Relaxed structures: I4/mmm TaNi2(001) on Fm-3m TaC(100)

1 cell of TaNi2(001) on 1 of TaC(100), with [100] along [011]; the film is strained by +0.5% and +0.5% in the plane and −0.2% along its normal. The learned potential PET-MAD placed the film on the substrate, for up to three pairs of terminations. DFT then relaxed up to 6 Å on each side of the interface, with the rest of the substrate held and the rest of the film rigid, and the same atoms of each slab alone.

The interface (6 C, 6 Ni and 9 Ta atoms), relaxed in r2SCAN+rVV10:
21
Lattice="3.1504 0 0 0 3.1504 0 0 0 38.4" pbc="T T F"
C 0.004 0.003 7.531
Ta 1.579 1.579 7.753
C 1.576 1.576 9.812
Ta 0 0 9.89
C 0 0 12.062
Ta 1.575 1.575 12.062
C 1.575 1.575 14.273
Ta 0 3.15 14.265
Ta 1.575 1.574 16.473
C 0 3.149 16.531
C 1.575 1.574 18.679
Ta 0 3.149 18.688
Ni 1.575 1.574 20.556
Ta 0.001 3.148 21.915
Ni 1.578 1.572 23.143
Ni 0.002 3.147 24.447
Ta 1.578 1.571 25.757
Ni 0 3.147 27.058
Ni 1.575 1.573 28.321
Ta 3.148 3.143 29.666
Ni 1.572 1.569 30.881

The strained slab of I4/mmm TaNi2(001) alone (6 Ni and 3 Ta atoms), relaxed in r2SCAN+rVV10:
9
Lattice="3.1504 0 0 0 3.1504 0 0 0 24" pbc="T T F"
Ni 1.58 1.566 6.879
Ta 0.005 3.141 8.109
Ni 1.58 1.566 9.427
Ni 0.005 3.142 10.697
Ta 1.58 1.566 12.002
Ni 0.003 3.142 13.303
Ni 1.578 1.567 14.566
Ta 0 3.138 15.912
Ni 1.574 1.564 17.126
